Relaxed structures: amorphous SiO2/HfO2 with an oxide layer of 50% Ac and 50% Al

Each slab has the added oxide between SiO2 below and HfO2 above. Learned potentials melted, quenched and relaxed it. DFT then relaxed only its middle, for up to 12 steps.

A slab (Ac4Al4Hf24O108Si24), relaxed in r2SCAN:
164
Lattice="10.5 0 0 0 10.5 0 0 0 29" pbc="T T F"
O 7.487 4.775 5.094
O 4.785 4.361 5.203
O 6.222 2.207 5.366
O 9.976 4.324 5.527
O 2.153 3.563 5.563
O 9.567 6.902 5.559
Si 6.265 3.812 5.652
O 1.538 8.068 5.779
O 0.274 1.742 5.853
Si 8.825 5.439 5.857
O 9.984 9.557 5.948
O 6.051 10.086 5.926
O 8.296 1.01 6.019
Si 0.625 3.317 6.097
Si 3.409 4.463 6.086
O 2.889 5.972 6.108
O 4.306 8.141 6.183
Si 6.728 1.001 6.35
Si 10.488 8.053 6.297
Si 9.77 0.587 6.44
Si 2.859 7.511 6.547
Si 5.507 8.925 6.929
O 6.395 3.799 7.272
O 8.242 5.737 7.343
O 6.797 7.999 7.367
O 3.838 4.085 7.62
O 0.604 3.731 7.651
O 0.049 7.833 7.949
O 9.853 0.628 8.047
O 6.477 1.127 7.978
O 2.609 7.785 8.131
Si 7.15 6.618 8.16
O 4.895 9.647 8.247
Si 5.287 4.387 8.282
O 5.663 5.964 8.348
Si 1.31 8.434 8.831
O 1.489 10.059 8.853
Si 5.87 0.112 9.079
Si 0.351 0.641 9.299
Si 0.476 3.675 9.254
O 9.416 4.068 9.538
O 7.719 7.085 9.583
O 0.922 2.14 9.655
O 5.329 3.585 9.711
O 7.023 9.719 9.789
O 4.959 0.946 10.07
O 1.339 4.641 10.302
O 1.095 8.031 10.376
Si 7.128 8.253 10.553
O 10.171 0.186 10.661
Si 5.065 2.385 10.808
Si 8.833 4.188 11.051
O 7.365 4.662 11.415
O 5.841 7.923 11.415
O 9.027 2.613 11.542
O 3.707 2.495 11.617
O 8.306 8.501 11.652
O 6.4 2.078 11.786
Si 0.962 5.155 11.835
O 9.844 5.142 11.888
Al 9.345 9.829 11.867
Si 1.353 8.226 11.957
O 1.333 6.652 12.45
O 2.734 8.907 12.405
Si 7.858 1.966 12.455
Ac 1.865 1.871 12.787
O 0.198 9.098 12.752
O 8.329 0.453 12.889
O 1.527 4.239 13.028
Al 6.749 4.65 13.046
O 5.082 4.218 13.262
Ac 6.514 8.558 13.592
O 7.784 3.084 13.713
O 7.144 6.057 13.951
Al 3.038 9.074 14.112
O 10.204 2.209 14.498
O 2.072 10.477 14.641
O 3.742 2.226 14.674
Si 4.591 3.632 14.657
O 4.561 9.739 14.778
O 3.194 7.531 14.936
Si 8.988 3.159 14.973
O 8.614 8.158 15.002
Ac 1.14 5.911 15.147
O 9.268 4.751 15.17
Ac 10.119 10.175 15.313
O 3.56 4.685 15.447
O 5.87 3.589 15.619
Hf 7.87 6.504 15.754
O 6.112 7.576 15.869
Hf 3.618 0.643 16.043
O 0.794 8.175 16.127
Al 4.423 7.886 16.199
O 8.248 2.534 16.28
Si 3.662 4.96 17.055
O 2.037 1.087 17.216
O 5.088 1.326 17.253
O 9.574 6.384 17.279
O 3.726 9.212 17.257
Hf 6.775 3.441 17.355
O 4.176 6.49 17.353
O 2.103 4.834 17.474
O 7.089 5.473 17.558
O 9.494 9.74 17.612
O 4.722 4.185 18.008
Hf 0.175 8.034 17.968
O 6.719 9.71 18.38
O 8.75 3.74 18.747
O 1.794 7.096 18.826
Hf 5.549 0.626 19.03
Hf 8.686 5.766 19.038
O 1.185 9.551 19.049
Hf 1.588 1.054 19.085
O 6.604 2.44 19.111
Hf 3.065 8.653 19.059
Hf 5.205 5.975 19.26
Hf 8.468 9.693 19.301
O 1.42 2.968 19.388
O 9.027 7.807 19.382
Hf 1.703 4.886 19.521
O 4.77 7.828 19.565
O 3.522 0.261 19.774
O 9.875 0.981 19.779
Hf 8.443 2.408 20.123
O 3.528 5.385 20.189
O 10.398 5.461 20.151
O 6.976 5.678 20.166
O 7.258 0.588 20.325
O 1.726 4.123 21.848
O 5.229 4.12 21.846
O 8.724 4.122 21.845
O 5.224 9.371 21.846
O 8.726 9.371 21.848
O 1.731 9.373 21.852
O 1.726 1.401 22.044
O 5.224 1.399 22.045
O 8.726 1.398 22.042
O 5.227 6.648 22.04
O 8.727 6.65 22.043
O 1.727 6.651 22.042
Hf 3.475 0.286 22.334
Hf 6.974 0.286 22.33
Hf 10.476 0.288 22.333
Hf 3.476 5.536 22.328
Hf 6.976 5.536 22.329
Hf 10.476 5.538 22.33
Hf 1.726 2.874 23.432
Hf 5.226 2.874 23.433
Hf 8.725 2.874 23.43
Hf 1.728 8.122 23.434
Hf 5.227 8.123 23.43
Hf 8.727 8.123 23.433
O 3.477 4.169 23.804
O 6.976 4.17 23.806
O 10.473 4.17 23.804
O 3.479 9.418 23.81
O 6.973 9.419 23.805
O 10.475 9.419 23.808
O 3.474 1.727 23.859
O 6.976 1.728 23.855
O 10.475 1.729 23.857
O 3.478 6.975 23.855
O 6.977 6.977 23.854
O 10.477 6.977 23.857

A slab (Ac4Al4Hf24O108Si24), relaxed in r2SCAN:
164
Lattice="10.5 0 0 0 10.5 0 0 0 29" pbc="T T F"
O 8.751 1.072 5.248
O 0.899 1.515 5.365
O 9.747 3.645 5.456
O 7.981 8.925 5.526
O 6.188 0.344 5.726
O 9.071 6.394 5.732
O 3.649 1.097 5.78
Si 9.928 2.061 5.836
Si 7.746 10.481 5.966
O 7.373 4.471 6.105
Si 8.949 4.845 6.237
Si 2.13 1.106 6.364
Si 8.864 7.868 6.407
O 10.311 8.581 6.487
Si 5.07 1.144 6.579
O 5.533 2.681 6.745
O 1.906 10.106 6.94
Si 6.373 3.944 7.255
O 9.815 1.931 7.465
O 2.064 2.247 7.497
O 8.029 0.079 7.571
O 5.334 5.141 7.596
Si 0.784 9.171 7.623
O 9.45 4.824 7.795
O 8.181 7.773 7.892
O 4.922 0.519 8.079
O 1.421 7.861 8.309
Si 9.256 0.728 8.404
O 7.304 3.575 8.549
O 10.433 10.126 8.636
O 3.167 4.187 8.745
Si 4.35 5.271 8.865
O 3.718 6.763 8.944
Si 2.384 2.801 8.96
Si 8.472 4.575 9.081
Si 7.756 7.493 9.416
Si 2.313 7.336 9.527
O 7.828 5.914 9.636
O 6.232 7.973 9.616
Si 4.663 0.854 9.651
O 3.296 1.713 9.739
O 9.091 1.414 9.843
O 1.01 2.823 9.841
O 9.243 3.954 10.342
O 5.156 5.002 10.255
O 4.593 9.9 10.326
Si 10.038 2.58 10.439
O 1.721 6.088 10.388
O 5.754 1.65 10.559
O 8.676 8.201 10.553
O 2.329 8.585 10.565
Si 5.512 8.696 10.866
O 4.468 7.732 11.647
Si 5.096 4.992 11.89
O 6.671 9.233 11.858
Si 2.018 5.768 11.958
Si 3.009 8.37 12.034
Si 8.264 8.899 11.979
O 9.166 10.255 12.044
O 10.143 2.203 12.066
Si 5.57 1.873 12.186
O 3.455 5.056 12.242
O 1.268 0.135 12.436
O 5.4 3.482 12.462
O 0.822 4.874 12.461
O 4.077 1.368 12.662
O 6.071 5.921 12.722
Si 10.283 0.631 12.754
O 2.075 7.215 12.758
O 3.289 9.559 13.019
O 6.71 1.328 13.13
Si 2.684 0.648 13.247
Al 0.595 3.362 13.161
O 1.947 2.312 13.37
O 8.495 8.143 13.364
O 10.07 0.717 14.354
O 10.185 3.518 14.613
Ac 3.745 3.281 14.734
O 2.821 0.523 14.892
Ac 6.662 6.777 14.893
Ac 10.415 7.977 15.002
Ac 7.248 0.362 15.246
O 4.285 5.599 15.271
O 9.062 6.065 15.272
O 1.301 5.647 15.464
O 5.343 9.175 15.533
Al 10.404 2.035 15.574
Al 10.228 4.884 15.789
Al 2.856 6.313 15.924
O 2.431 8.061 15.908
O 5.339 1.956 15.993
O 1.508 2.521 16.213
O 8.368 8.643 16.222
Hf 3.621 9.685 16.165
O 8.816 1.978 16.289
O 9.945 4.214 17.43
O 7.213 6.13 17.598
O 0.658 9.485 17.568
O 3.443 0.883 17.715
O 2.924 6.192 17.695
O 7.06 0.926 17.858
Hf 5.302 2.06 17.93
O 10.387 6.892 17.907
Hf 8.331 7.753 18.002
Hf 1.905 2.41 18.132
O 3.596 8.857 18.119
O 0.03 1.598 18.222
Hf 8.651 2.515 18.233
O 3.816 3.463 18.299
Hf 1.708 7.876 18.259
O 6.667 3.45 18.391
O 6.596 8.611 18.662
Hf 10.345 5.246 19.233
O 1.516 4.004 19.285
Hf 3.311 5.169 19.347
Hf 7.029 5.201 19.343
O 8.957 9.229 19.319
Hf 0.071 10.39 19.324
Hf 7.147 10.243 19.479
Hf 3.371 10.267 19.488
O 8.796 3.99 19.652
O 5.206 0.841 19.785
O 5.161 5.913 19.834
O 1.897 1.17 19.854
O 8.706 1.185 19.898
O 1.697 6.458 19.891
O 8.635 6.492 19.856
O 1.68 9.125 19.868
O 3.463 5.186 21.545
O 6.964 5.187 21.543
O 10.471 5.193 21.548
O 3.465 10.438 21.541
O 6.969 10.436 21.541
O 10.463 10.443 21.543
O 3.466 2.463 21.738
O 6.968 2.463 21.737
O 10.466 2.47 21.734
O 3.466 7.712 21.739
O 6.968 7.713 21.738
O 10.468 7.719 21.737
Hf 1.714 1.352 22.023
Hf 5.216 1.35 22.025
Hf 8.718 1.351 22.026
Hf 1.716 6.6 22.032
Hf 5.216 6.599 22.028
Hf 8.718 6.602 22.027
Hf 3.465 3.935 23.128
Hf 6.967 3.934 23.127
Hf 10.467 3.936 23.129
Hf 3.467 9.186 23.125
Hf 6.968 9.186 23.126
Hf 10.467 9.189 23.127
O 1.716 5.23 23.508
O 5.215 5.228 23.501
O 8.714 5.229 23.498
O 1.715 10.481 23.496
O 5.216 10.479 23.497
O 8.715 10.479 23.502
O 1.714 2.787 23.552
O 5.217 2.787 23.551
O 8.718 2.787 23.554
O 1.716 8.04 23.555
O 5.217 8.038 23.552
O 8.718 8.037 23.554

A slab (Ac4Al4Hf24O108Si24), relaxed in r2SCAN:
164
Lattice="10.5 0 0 0 10.5 0 0 0 30" pbc="T T F"
O 8.5 3.417 5.277
O 6.526 1.433 5.795
Si 7.221 2.867 6.197
O 3.839 0.305 6.365
O 5.876 3.805 6.41
Si 9.366 3.855 6.667
Si 5.399 0.698 6.762
O 9.153 5.465 6.819
O 0.466 3.497 6.886
O 6.089 9.77 7.029
O 1.533 9.385 7.216
Si 2.679 0.043 7.513
O 8.234 2.994 7.549
O 3.312 3.668 7.51
O 7.688 7.738 7.607
O 1.906 1.447 7.745
Si 4.943 3.433 7.72
Si 1.785 3.06 7.812
Si 8.811 6.591 7.94
O 5.182 1.82 7.952
O 10.291 7.312 8.132
Si 6.584 8.789 8.197
Si 1.046 8.331 8.395
O 2.461 7.602 8.838
O 5.242 8.067 8.819
O 5.672 4.279 8.9
O 3.459 9.999 8.859
O 8.081 5.749 9.137
O 7.314 9.8 9.246
O 1.367 3.552 9.308
Si 3.756 8.474 9.391
O 0.505 9.265 9.609
Si 7.116 4.512 9.684
O 7.99 3.18 9.947
Si 7.712 9.831 10.79
Si 1.315 3.172 10.933
O 2.675 2.209 10.986
O 3.94 8.605 10.998
O 8.272 0.775 11.084
Si 8.709 2.333 11.131
O 10.305 2.441 11.065
O 8.859 8.718 11.115
Si 0 8.988 11.107
O 6.707 4.909 11.236
O 4.699 0.61 11.29
O 0.677 7.634 11.628
O 6.478 9.266 11.723
Si 3.95 1.919 11.921
Si 4.859 9.614 11.886
O 5.138 3.025 12.075
O 0.275 10.261 12.083
O 1.429 4.155 12.162
O 7.886 2.839 12.454
Si 6.521 3.76 12.467
Ac 7.28 6.843 12.882
O 4.929 7.066 13.133
Si 0.61 7.175 13.214
O 3.418 1.581 13.419
O 10.038 5.992 13.416
O 4.572 9.741 13.469
O 2.176 6.895 13.598
Si 0.471 10.003 13.69
O 6.647 4.569 13.833
O 10.397 8.508 13.902
O 2.031 9.938 13.986
Si 3.437 0.16 14.225
Si 3.755 6.831 14.196
Ac 1.151 4.478 14.647
O 10.184 0.509 14.658
O 3.746 5.25 14.691
O 7.81 7.411 15.022
O 3.947 7.69 15.53
O 9.928 2.889 15.629
O 3.708 0.343 15.761
O 0.502 6.686 15.766
Al 9.229 6.906 15.927
O 3.92 3.124 15.975
Si 10.285 1.383 16.083
Ac 7.44 3.606 16.116
Ac 7.337 9.603 16.11
O 6.268 1.479 16.159
Si 3.964 4.7 16.242
Al 4.572 1.64 16.529
O 1.2 1.224 16.844
O 2.546 5.14 16.935
O 5.385 5.111 16.926
O 8.885 5.466 16.893
O 9.497 8.431 16.855
O 9.117 0.784 17.048
Al 0.699 7.909 17.042
Al 3.886 8.289 17.163
O 2.158 8.882 17.186
O 5.354 9.301 17.324
Hf 2.146 0.212 18.322
O 4.106 1.439 18.256
O 0.567 6.929 18.543
O 3.911 6.967 18.485
O 7.366 4.068 18.706
O 0.367 4.297 18.831
O 7.298 6.611 18.783
O 7.432 9.336 18.777
O 7.243 1.303 18.896
Hf 2.116 5.438 18.941
Hf 9.049 5.47 18.941
O 0.398 9.811 18.934
Hf 8.996 0.118 19.045
O 3.857 4.268 18.994
Hf 5.611 5.468 19.036
Hf 5.598 0.038 19.085
O 3.699 9.596 19.089
O 1.946 1.712 19.81
O 9.335 1.693 20.206
Hf 3.788 2.732 20.242
Hf 7.289 2.767 20.294
Hf 7.367 7.956 20.315
Hf 0.443 8.175 20.317
Hf 0.375 2.981 20.363
O 9.213 6.916 20.379
Hf 3.777 8.045 20.37
O 5.428 1.618 20.523
O 2.141 6.819 20.471
O 5.521 6.872 20.529
O 5.701 4.143 20.72
O 9.047 4.166 20.731
O 2.101 4.117 20.793
O 5.68 9.376 20.754
O 9.085 9.4 20.771
O 2.058 9.317 20.89
O 0.352 2.974 22.44
O 3.849 2.967 22.442
O 7.346 2.971 22.445
O 0.35 8.224 22.441
O 3.851 8.219 22.433
O 7.351 8.222 22.437
O 3.852 0.245 22.635
O 7.353 0.25 22.63
O 0.352 0.25 22.627
O 0.349 5.501 22.638
O 3.85 5.493 22.629
O 7.352 5.497 22.632
Hf 2.097 4.382 22.924
Hf 5.6 4.378 22.923
Hf 9.101 4.385 22.925
Hf 2.101 9.633 22.919
Hf 5.602 9.632 22.919
Hf 9.102 9.633 22.92
Hf 0.352 1.717 24.022
Hf 3.851 1.716 24.026
Hf 7.352 1.716 24.025
Hf 0.351 6.971 24.026
Hf 3.852 6.966 24.017
Hf 7.352 6.969 24.02
O 2.1 0.567 24.448
O 5.604 0.569 24.447
O 9.102 0.568 24.448
O 2.097 3.01 24.398
O 5.597 3.011 24.402
O 9.103 3.009 24.395
O 2.103 5.82 24.449
O 5.601 5.82 24.443
O 2.103 8.261 24.392
O 5.6 8.261 24.391
O 9.1 8.263 24.393
O 9.099 5.821 24.454

A slab (Ac4Al4Hf24O108Si24), relaxed in r2SCAN:
164
Lattice="10.5 0 0 0 10.5 0 0 0 29" pbc="T T F"
O 1.021 2.878 5.171
O 8.848 3.365 5.151
O 9.662 0.844 5.301
O 3.728 3.622 5.336
O 8.934 8.699 5.298
O 1.872 5.429 5.358
O 8.555 5.945 5.38
O 5.6 1.878 5.639
O 6.349 4.383 5.633
Si 10.038 2.383 5.691
Si 2.183 3.877 5.766
Si 7.954 4.515 5.897
O 3.03 7.819 5.985
Si 8.817 10.15 6.033
Si 5.149 3.364 6.084
Si 9.135 7.288 6.1
O 7.244 10.468 6.15
O 4.617 9.996 6.153
Si 1.817 6.752 6.313
O 0.26 7.228 6.277
Si 5.798 0.552 6.529
Si 4.233 8.568 6.82
O 5.679 7.827 7.015
O 10.024 2.492 7.319
O 2.139 3.711 7.387
O 8.171 4.303 7.512
O 8.223 7.359 7.459
O 9.385 9.998 7.534
O 4.959 3.397 7.712
O 2.187 6.271 7.824
O 5.723 0.973 8.112
Si 6.803 7.678 8.184
Si 9.48 3.697 8.26
O 3.749 8.803 8.334
O 1.15 9.013 8.332
O 0.044 4.913 8.363
Si 1.66 4.864 8.419
O 3.141 0.857 8.506
Si 4.458 1.942 8.553
Si 10.202 9.527 8.815
Si 2.58 9.789 8.895
O 6.85 9.106 8.957
O 6.6 6.548 9.319
O 0.084 0.492 9.506
O 9.3 2.957 9.689
O 2.191 4.393 9.862
O 9.248 8.778 9.887
O 4.294 2.623 10.039
Si 7.833 9.595 10.146
O 8.098 0.687 10.156
O 4.548 5.313 10.155
Si 9.548 1.459 10.328
Si 3.631 4.061 10.508
O 2.458 9.581 10.485
Si 5.758 6.241 10.661
O 5.158 7.607 11.31
O 7.181 9.24 11.568
O 10.033 1.51 11.833
O 6.587 5.451 11.804
O 4.616 10.113 11.857
Si 2.96 9.8 11.999
O 3.51 3.892 12.108
Si 5.719 8.893 12.146
O 2.349 0.692 12.577
Al 0.811 1.621 12.992
O 2.809 8.533 12.979
O 1.15 3.337 13.09
Ac 4.725 1.874 13.274
Si 2.438 4.217 13.388
Si 6.399 5.42 13.44
O 2.196 5.795 13.499
O 5.795 8.763 13.711
O 5.001 6.176 13.825
Al 3.386 7.027 13.809
O 6.403 3.851 13.915
O 7.525 6.222 14.238
O 0.424 1.03 14.575
O 3.287 3.579 14.607
O 6.605 1.34 14.826
Al 7.189 2.957 15.236
O 3.922 0.887 15.264
O 3.671 7.624 15.417
Hf 5.824 7.734 15.449
O 8.868 3.258 15.638
O 7.884 8.523 15.671
Ac 9.248 6.15 15.924
Ac 2.259 9.589 16.003
Hf 10.005 1.588 16.227
Hf 5.502 0.738 16.455
O 0.856 7.446 16.534
O 5.26 9.302 16.542
O 9.799 10.119 16.628
O 6.378 2.93 16.828
O 6.726 6.525 16.861
Si 8.407 9.371 16.905
Ac 2.827 3.354 17.016
O 1.13 1.766 17.198
O 7.372 0.018 17.496
O 4.162 1.455 17.882
O 0.798 4.989 17.937
O 3.492 5.498 18.054
Hf 1.843 6.757 18.096
O 9.051 1.97 18.195
O 8.666 5.114 18.229
O 8.601 8.305 18.18
O 2.863 8.569 18.205
Hf 7.515 3.339 18.466
Hf 7.187 6.596 18.779
Al 7.106 0.258 19.232
O 6.257 4.783 19.236
O 6.465 1.896 19.453
O 0.467 6.991 19.602
O 5.495 7.213 19.561
O 5.575 10.054 19.586
O 0.403 10.287 19.647
Hf 10.158 4.939 19.708
Hf 4.472 1.475 19.839
Hf 4.402 5.317 19.812
Hf 4.078 8.695 19.779
Hf 10.154 1.648 19.859
Hf 9.832 8.659 19.875
O 0.73 3.272 19.98
O 3.71 3.38 20.1
O 8.653 3.431 20.288
O 3.108 6.87 20.343
O 8.47 6.932 20.348
O 8.424 10.368 20.278
O 3.204 10.48 20.373
O 4.453 1.654 21.97
O 9.701 1.651 21.951
O 9.701 5.146 21.954
O 4.451 5.153 21.97
O 4.454 8.648 21.969
O 9.701 8.652 21.953
O 7.172 5.149 22.148
O 7.173 8.647 22.145
O 7.172 1.647 22.154
O 1.925 1.65 22.157
O 1.927 5.147 22.16
O 1.928 8.652 22.159
Hf 8.29 3.399 22.433
Hf 8.292 6.898 22.432
Hf 8.29 10.398 22.431
Hf 3.043 3.398 22.456
Hf 3.044 6.9 22.453
Hf 3.042 10.401 22.452
Hf 0.449 1.648 23.541
Hf 0.453 5.146 23.542
Hf 5.709 5.148 23.549
Hf 0.453 8.649 23.54
Hf 5.71 8.646 23.547
Hf 5.708 1.647 23.552
O 4.414 3.402 23.929
O 9.659 3.398 23.907
O 4.413 6.9 23.929
O 9.66 6.899 23.907
O 4.413 10.401 23.924
O 9.657 10.404 23.906
O 1.601 3.396 23.977
O 6.857 3.399 23.965
O 1.599 6.898 23.969
O 6.857 6.898 23.963
O 1.598 10.399 23.973
O 6.856 10.392 23.966

A slab (Ac4Al4Hf24O108Si24), relaxed in r2SCAN:
164
Lattice="10.5 0 0 0 10.5 0 0 0 29" pbc="T T F"
O 0.058 4.29 5.033
O 0.013 8.662 5.025
O 9.067 2.102 5.141
O 8.322 10.027 5.104
O 1.52 6.485 5.275
O 8.272 7.332 5.298
O 6.614 1.457 5.422
O 2.605 4.09 5.398
O 2.578 8.879 5.364
O 8.034 4.657 5.495
Si 9.26 3.594 5.702
Si 9.034 8.709 5.674
Si 8.101 0.973 5.777
Si 1.323 4.971 5.772
Si 1.286 8.006 5.753
O 4.821 10.1 5.788
O 4.25 2.17 5.882
O 4.728 7.453 5.919
O 4.949 4.838 6.22
Si 3.943 8.838 6.215
Si 5.319 1.043 6.278
Si 3.852 3.66 6.31
Si 8.076 6.075 6.302
Si 5.199 6.271 6.925
O 6.773 6.34 7.186
O 9.481 3.463 7.319
O 9.126 8.83 7.299
O 8.233 0.871 7.4
O 1.112 4.947 7.4
O 9.29 6.03 7.383
O 1.049 8.034 7.365
O 3.565 8.89 7.794
O 5.707 0.946 7.868
O 3.523 3.583 7.87
Si 10.117 4.784 8.023
Si 10.39 8.672 8.301
O 4.507 6.543 8.372
Si 7.152 0.854 8.619
O 1.491 1.993 8.647
O 0.364 10.197 8.646
Si 4.048 7.941 9.003
Si 2.859 2.859 9.157
Si 0.949 0.821 9.55
O 7.456 10.027 9.482
O 7.35 2.188 9.556
O 10.072 4.805 9.594
O 5.354 8.59 9.569
O 10.186 7.979 9.733
O 3.774 1.774 9.87
O 2.893 7.724 10.095
O 2.354 3.898 10.291
Si 6.357 9.366 10.524
O 0.981 0.822 11.085
Si 7.356 2.728 11.09
Si 9.594 4.859 11.133
O 5.657 0.108 11.204
O 8.139 4.165 11.237
Al 4.666 1.468 11.324
Si 10.225 7.91 11.365
O 6.908 8.29 11.553
O 5.842 2.826 11.68
O 9.682 6.385 11.681
Si 2.647 7.39 11.661
Si 1.881 4.305 11.792
O 0.252 4.032 11.926
O 2.249 5.853 11.917
O 8.258 1.669 11.959
O 1.228 8.141 11.99
O 9.415 8.976 12.222
O 3.859 7.794 12.595
O 3.787 1.342 12.809
Al 7.87 8.576 12.922
O 2.463 3.534 13.06
Ac 1.538 1.259 13.421
Si 8.058 1.258 13.501
O 7.215 10.258 13.581
Al 4.514 7.315 14.138
O 8.132 7.346 14.092
O 9.476 0.865 14.19
Ac 4.823 3.098 14.191
O 5.436 5.78 14.29
O 7.166 2.241 14.367
O 5.643 8.615 14.741
Si 6.197 10.113 14.924
Ac 10.456 7.04 15.219
O 3.143 7.379 15.246
O 5.038 0.651 15.285
O 8.941 5.088 15.265
Hf 7.123 6.059 15.412
O 2.712 1.933 15.649
O 10.13 2.614 16.076
O 10.398 9.416 16.079
O 7.377 10.159 16.129
Hf 9.313 0.691 16.245
O 8.293 7.281 16.612
O 7.051 4.564 16.891
O 0.539 5.006 16.852
O 5.646 7.019 16.876
Hf 1.684 3.091 17.025
Hf 9.091 4.131 17.009
O 3.157 4.423 17.012
Hf 3.898 0.92 17.091
Hf 3.538 7.92 17.083
O 2.617 9.729 17.282
Hf 7.043 8.494 17.374
O 0.264 0.776 17.633
O 1.526 7.369 17.592
O 5.057 9.515 17.698
O 5.373 2.101 17.787
O 8.343 1.771 18.032
Hf 0.724 9.296 18.068
O 2.672 1.93 18.284
Ac 4.987 4.847 18.402
O 9.141 9.042 18.421
O 0.12 3.363 18.699
O 9.303 5.783 18.652
Hf 0.856 5.632 18.803
Al 6.726 1.861 18.873
O 3.991 7.411 19.053
Hf 10.064 1.542 19.343
O 6.868 7.888 19.306
Hf 8.946 7.483 19.701
Hf 5.031 8.99 19.673
O 6.307 0.327 19.777
O 6.737 3.476 19.777
O 0.899 10.408 19.846
O 2.243 4.731 19.966
O 0.519 7.385 19.971
O 8.584 1.39 20.858
O 3.582 9.646 21.036
O 0.544 1.977 21.145
O 0.175 5.174 21.309
O 8.475 6.265 21.307
O 5.058 5.479 21.423
O 8.647 9.096 21.363
O 5.962 8.854 21.504
Hf 1.851 0.303 21.704
Hf 1.565 3.648 21.669
Hf 6.55 3.961 21.69
Hf 6.991 0.199 21.772
O 5.855 2.039 21.844
Hf 1.457 6.91 21.926
O 0.999 8.879 22.04
O 2.878 2.199 22.196
Hf 7.129 7.383 22.451
Hf 9.549 1.884 22.614
O 8.183 3.379 22.736
O 2.493 5.105 22.675
Hf 9.338 5.192 22.832
Hf 4.337 9.019 22.907
O 7.06 5.455 23.138
O 3.041 7.433 23.133
Hf 9.722 9.163 23.073
O 0.37 0.435 23.225
Hf 4.348 5.692 23.238
O 8.371 0.341 23.28
Hf 4.464 1.79 23.277
O 0.145 3.573 23.257
O 10.421 6.852 23.317
O 3.142 0.081 23.437
O 5.655 0.1 23.398
O 5.426 7.405 23.671
O 4.795 3.74 23.752
O 8.188 8.141 23.844

A slab (Ac4Al4Hf24O108Si24), relaxed in r2SCAN:
164
Lattice="10.5 0 0 0 10.5 0 0 0 29" pbc="T T F"
O 4.976 3.59 5.238
O 7.311 4.863 5.29
O 5.118 6.359 5.298
O 5.819 0.955 5.439
O 6.064 8.851 5.35
O 8.697 2.614 5.544
O 8.28 0.032 5.571
O 0.345 1.408 5.617
O 3.318 1.573 5.716
Si 5.746 4.946 5.754
Si 4.845 2.131 5.99
O 9.864 5.05 6.047
Si 5.002 7.804 6.028
O 3.46 8.271 5.953
Si 6.719 10.214 5.975
Si 9.296 1.217 6.12
Si 8.514 4.124 6.102
Si 1.825 1.175 6.294
O 1.703 10.051 6.3
O 1.164 7.209 6.505
Si 2.095 8.552 6.78
Si 0.31 5.913 7.079
O 5.679 4.941 7.387
O 5.481 2.404 7.5
O 1.847 2.175 7.582
O 7.958 3.794 7.598
O 5.318 7.782 7.628
O 6.62 9.999 7.612
O 9.252 0.925 7.75
O 1.253 4.799 7.811
Si 6.4 3.652 8.071
O 9.771 6.56 8.104
O 2.117 8.838 8.378
Si 1.799 3.466 8.561
Si 5.643 9.071 8.561
O 8.858 8.914 8.779
O 4.357 10.012 8.879
Si 8.882 0.048 9.088
O 3.2 4.071 9.126
Si 9.472 7.502 9.364
Si 2.97 9.559 9.575
O 6.505 3.594 9.694
O 7.506 0.409 9.893
O 1.031 2.907 9.856
O 5.9 8.267 9.985
O 10.082 0.543 10.087
O 8.363 6.712 10.248
O 9.076 3.031 10.259
O 0.297 7.573 10.313
O 2.5 0.336 10.441
O 3.305 8.284 10.546
Si 10.365 2.075 10.617
Si 3.326 4.749 10.607
O 4.506 5.898 10.573
Si 4.689 7.498 10.797
Si 7.621 3.378 10.855
O 5.178 0.939 11.054
O 1.985 5.547 11.14
Si 6.719 0.687 11.325
Al 3.584 1.515 11.343
O 3.626 3.424 11.517
Si 0.906 6.723 11.605
O 7.772 4.679 11.84
Si 8.491 6.16 11.766
O 7.302 2.149 11.879
O 10.069 5.831 12.137
O 0.174 1.983 12.185
O 5.063 7.752 12.369
O 7.045 10.007 12.361
O 1.401 7.727 12.716
O 7.853 7.209 12.771
O 3.064 1.291 12.967
Al 6.671 8.445 12.962
Ac 1.346 10.178 13.375
Ac 9.573 3.326 13.912
Al 4.287 7.646 14.027
Ac 3.373 3.4 14.095
O 3.763 6.058 14.493
O 5.888 8.385 14.552
O 9.926 0.391 14.748
O 3.225 8.844 14.756
O 5.389 3.112 15.089
O 7.974 4.715 15.247
O 1.085 3.328 15.311
O 8.222 2.107 15.518
O 2.178 0.808 15.57
Si 9.095 0.806 16.043
O 7.696 7.272 16.315
Hf 6.727 3.19 16.399
Al 1.343 2.046 16.525
Si 8.081 5.743 16.487
Hf 6.419 8.785 16.479
Hf 3.285 9.964 16.488
Ac 2.601 6.526 16.563
O 7.901 10.35 16.653
O 5.269 0.014 16.775
O 1.695 8.703 17.022
O 10.241 1.372 17.184
O 9.481 5.507 17.243
O 4.527 8.149 17.228
O 6.851 5.022 17.394
O 2.54 2.321 17.75
O 5.439 2.352 17.846
O 7.951 2.299 18.168
O 9.755 8.965 18.208
O 4.219 5.482 18.3
Hf 6.651 0.713 18.354
O 1.326 5.59 18.517
O 6.635 8.999 18.573
O 2.99 10.209 18.615
Hf 1.161 9.034 18.939
Hf 3.871 2.252 19.203
Hf 6.112 5.499 19.208
Hf 9.909 5.565 19.18
Hf 9.539 1.74 19.307
Hf 4.464 8.887 19.274
O 7.994 6.549 19.357
O 2.741 7.723 19.475
Hf 8.488 8.629 19.557
O 8.161 0.243 19.691
O 5.214 0.374 19.809
O 10.175 3.647 19.788
Hf 2.883 5.541 19.752
O 0.416 0.285 19.865
O 2.769 3.642 20.042
O 5.553 3.78 19.964
O 5.367 7.184 19.986
O 0.034 7.394 19.958
O 4.114 1.997 21.534
O 9.365 1.993 21.533
O 4.117 5.49 21.529
O 9.364 5.495 21.529
O 4.114 9.007 21.526
O 9.363 9.005 21.525
O 1.39 1.995 21.732
O 6.64 1.992 21.723
O 1.387 5.492 21.726
O 6.638 5.488 21.73
O 1.387 8.997 21.722
O 6.637 8.992 21.726
Hf 0.271 0.245 22.017
Hf 5.521 0.242 22.015
Hf 0.273 3.742 22.02
Hf 5.521 3.739 22.02
Hf 0.274 7.245 22.013
Hf 5.527 7.24 22.016
Hf 2.858 1.994 23.12
Hf 8.105 1.99 23.115
Hf 2.859 5.492 23.111
Hf 8.11 5.489 23.114
Hf 2.858 8.997 23.11
Hf 8.11 8.994 23.111
O 1.705 0.242 23.544
O 4.147 0.245 23.488
O 6.954 0.242 23.541
O 9.396 0.242 23.49
O 1.709 3.746 23.546
O 4.149 3.744 23.492
O 6.957 3.738 23.545
O 9.397 3.744 23.489
O 1.712 7.245 23.535
O 4.151 7.246 23.482
O 6.962 7.24 23.541
O 9.401 7.246 23.482
